Relaxed structures from a DFT study of the gas-phase abstraction RuF5 + SiCl3 → RuF4 + SiCl3F

They can include metastable forms and fragments. Learned potentials proposed many of the starting structures.

The products' complex (3 Cl, 5 F, 1 Ru and 1 Si atoms, quintet), relaxed in ωB97X-D3(BJ):
10
pbc="F F F"
Ru 0.129 1.416 1.199
F 0.152 0.1 2.49
F 1.017 -0.693 -2.129
F 1.652 0.692 0.442
F -1.409 2.115 1.929
F 0.289 2.891 0.109
Cl 0.75 -2.434 0.248
Si -0.064 -1.442 -1.273
Cl -1.147 -2.638 -2.46
Cl -1.368 -0.008 -0.555

The reactants' complex (3 Cl, 5 F, 1 Ru and 1 Si atoms, quintet), relaxed in ωB97X-D3(BJ):
10
pbc="F F F"
Ru -0.119 1.293 0.344
F -1.434 2.301 -0.42
F -1.336 0.54 1.488
F 1.153 0.049 0.928
F 1.078 1.876 -0.915
F 0.367 2.548 1.535
Cl -0.226 -2.835 1.037
Si 0.628 -1.991 -0.583
Cl 0.626 -3.298 -2.142
Cl -0.738 -0.481 -1.273
